Relaxed surfaces of Se7Ta12W4In (P4mm)

Miller indices refer to the conventional cell with roughly a = 6.7 Å, c = 9.8 Å. A slab's termination, or an adsorbate's site, needn't be the most stable one. Unless it was free, the lattice is the bulk crystal's, which may come from another functional.

A (001) slab (1 In, 7 Se, 12 Ta and 4 W atoms), relaxed in RPBE with the first 12 atoms held:
24
Lattice="6.7485 0 0 0 6.7485 0 0 0 22.7886" pbc="T T F"
In 0 0 6.214
Se 3.374 3.374 6.745
Se 3.374 0 6.844
Se 0 3.374 6.844
Ta 1.694 1.694 8.109
Ta 5.055 1.694 8.109
Ta 1.694 5.055 8.109
Ta 5.055 5.055 8.109
W 3.374 3.374 9.621
W 0 0 9.658
W 3.374 0 9.662
W 0 3.374 9.662
Ta 1.683 1.683 11.184
Ta 5.065 1.683 11.184
Ta 1.683 5.065 11.184
Ta 5.065 5.065 11.184
Ta 3.374 0 12.825
Ta 0 3.374 12.825
Ta 3.374 3.374 12.793
Ta 0 0 12.861
Se 1.69 1.69 14.095
Se 5.059 1.69 14.095
Se 1.69 5.059 14.095
Se 5.059 5.059 14.095

A (001) slab with H added as an adsorbate (1 H, 1 In, 7 Se, 12 Ta and 4 W atoms), relaxed in RPBE with the first 12 atoms held:
25
Lattice="6.7485 0 0 0 6.7485 0 0 0 22.7886" pbc="T T F"
In 0 0 6.214
Se 3.374 3.374 6.745
Se 3.374 0 6.844
Se 0 3.374 6.844
Ta 1.694 1.694 8.109
Ta 5.055 1.694 8.109
Ta 1.694 5.055 8.109
Ta 5.055 5.055 8.109
W 3.374 3.374 9.621
W 0 0 9.658
W 3.374 0 9.662
W 0 3.374 9.662
Ta 1.671 1.671 11.185
Ta 5.078 1.671 11.185
Ta 1.671 5.078 11.185
Ta 5.078 5.078 11.185
Ta 3.374 3.374 12.743
Ta 3.374 0 12.839
Ta 0 3.374 12.839
Ta 0 0 13.045
Se 1.725 1.725 14.09
Se 5.023 1.725 14.09
Se 1.725 5.023 14.09
Se 5.023 5.023 14.09
H 0 0 14.856

A (001) slab (1 In, 7 Se, 12 Ta and 4 W atoms), relaxed in RPBE with the first 12 atoms held:
24
Lattice="6.7485 0 0 0 6.7485 0 0 0 22.7886" pbc="T T F"
Se 1.691 1.691 6.197
Se 5.058 1.691 6.197
Se 1.691 5.058 6.197
Se 5.058 5.058 6.197
Ta 0 0 7.414
Ta 3.374 0 7.466
Ta 0 3.374 7.466
Ta 3.374 3.374 7.517
Ta 1.675 1.675 9.108
Ta 5.074 1.675 9.108
Ta 1.675 5.074 9.108
Ta 5.074 5.074 9.108
W 0 0 10.649
W 3.374 0 10.626
W 0 3.374 10.626
W 3.375 3.374 10.662
Ta 1.697 1.696 12.179
Ta 5.052 1.696 12.179
Ta 1.697 5.052 12.179
Ta 5.053 5.052 12.18
Se 3.375 0 13.45
Se 0 3.373 13.45
Se 3.374 3.374 13.545
In 6.747 6.747 14.075
